Relaxed point defects in ThNi5 (P6/mmm)

Each is one defect in a periodic cell, named by the atoms that it adds and removes. Nearby atoms may have rearranged, and its site needn't be the most stable one. Unless it was free, the lattice is the bulk crystal's, which may come from another functional.

One Th vacancy (Ni40Th7, net moment 13.2 μB), relaxed in r2SCAN:
47
Lattice="-2.4525 4.2479 -7.9013 2.4525 -4.2479 -7.9013 -4.9051 -8.4959 0" pbc="T T T"
Ni -3.669 -6.358 -13.818
Ni -1.236 -2.138 -13.818
Th 0 0 -11.98
Ni -4.904 -5.663 -11.852
Th -2.453 -4.248 -11.852
Ni -0.001 -2.832 -11.852
Ni -2.454 -7.081 -11.82
Ni -2.451 -1.415 -11.82
Ni -4.888 -4.246 -9.886
Ni -0.017 -4.25 -9.886
Ni 1.214 -2.103 -9.884
Ni -1.214 2.103 -9.884
Ni -2.454 -8.51 -9.842
Ni -3.692 -6.366 -9.842
Ni -1.212 -6.364 -9.847
Ni -3.693 -2.132 -9.847
Ni -1.213 -2.13 -9.842
Ni -2.451 0.014 -9.842
Ni -2.452 -10.083 -7.901
Ni -2.448 -7.077 -7.901
Ni -5.053 -5.578 -7.901
Ni 0.146 -5.58 -7.901
Th -2.453 -4.248 -7.901
Ni -5.051 -2.916 -7.901
Ni 0.148 -2.918 -7.901
Ni -2.457 -1.418 -7.901
Th 0 0 -7.901
Ni -2.453 1.587 -7.901
Ni -2.454 -8.51 -5.961
Ni -3.692 -6.366 -5.961
Ni -1.212 -6.364 -5.956
Ni -3.693 -2.132 -5.956
Ni -1.213 -2.13 -5.961
Ni -2.451 0.014 -5.961
Ni -4.888 -4.246 -5.916
Ni -0.017 -4.25 -5.916
Ni 1.214 -2.103 -5.918
Ni -1.214 2.103 -5.918
Ni -2.454 -7.081 -3.983
Ni -4.904 -5.663 -3.951
Th -2.453 -4.248 -3.951
Ni -0.001 -2.832 -3.951
Ni -2.451 -1.415 -3.983
Th 0 0 -3.823
Ni -3.669 -6.358 -1.985
Ni -1.236 -2.138 -1.985
Th -2.453 -4.248 0

One Ni vacancy (Ni39Th8, net moment 10.1 μB), relaxed in r2SCAN:
47
Lattice="-2.4525 4.2479 -7.9013 2.4525 -4.2479 -7.9013 -4.9051 -8.4959 0" pbc="T T T"
Ni -3.69 -6.368 -13.831
Ni -1.223 -2.126 -13.835
Ni -2.448 -7.077 -11.852
Ni -4.909 -5.666 -11.861
Th -2.448 -4.245 -11.853
Ni -2.45 -1.414 -11.852
Th -0.005 -0.003 -11.852
Ni -0.003 -2.834 -11.845
Ni -3.669 -10.614 -9.867
Ni -2.455 -8.508 -9.873
Ni -3.685 -6.376 -9.875
Ni -1.222 -6.376 -9.874
Ni -4.912 -4.251 -9.875
Ni 0.006 -4.25 -9.87
Ni -3.68 -2.118 -9.874
Ni -1.225 -2.117 -9.87
Ni -2.452 0.004 -9.869
Ni -1.23 2.122 -9.871
Th -2.453 -12.613 -7.901
Th -4.792 -8.561 -7.901
Th -0.113 -8.561 -7.901
Ni -2.452 -7.048 -7.901
Ni -4.939 -5.684 -7.901
Ni 0.032 -5.685 -7.901
Th -2.454 -4.249 -7.901
Ni -4.877 -2.847 -7.901
Ni -0.03 -2.849 -7.901
Ni -2.455 -1.378 -7.901
Ni -2.452 1.416 -7.901
Ni -3.669 -10.614 -5.936
Ni -2.455 -8.508 -5.929
Ni -3.685 -6.376 -5.927
Ni -1.222 -6.376 -5.929
Ni -4.912 -4.251 -5.927
Ni 0.006 -4.25 -5.933
Ni -3.68 -2.118 -5.929
Ni -1.225 -2.117 -5.933
Ni -2.452 0.004 -5.934
Ni -1.23 2.122 -5.932
Ni -2.448 -7.077 -3.951
Ni -0.003 -2.834 -3.957
Ni -2.45 -1.414 -3.951
Th -0.005 -0.003 -3.951
Ni -4.909 -5.666 -3.941
Th -2.448 -4.245 -3.95
Ni -3.69 -6.368 -1.972
Ni -1.223 -2.126 -1.968
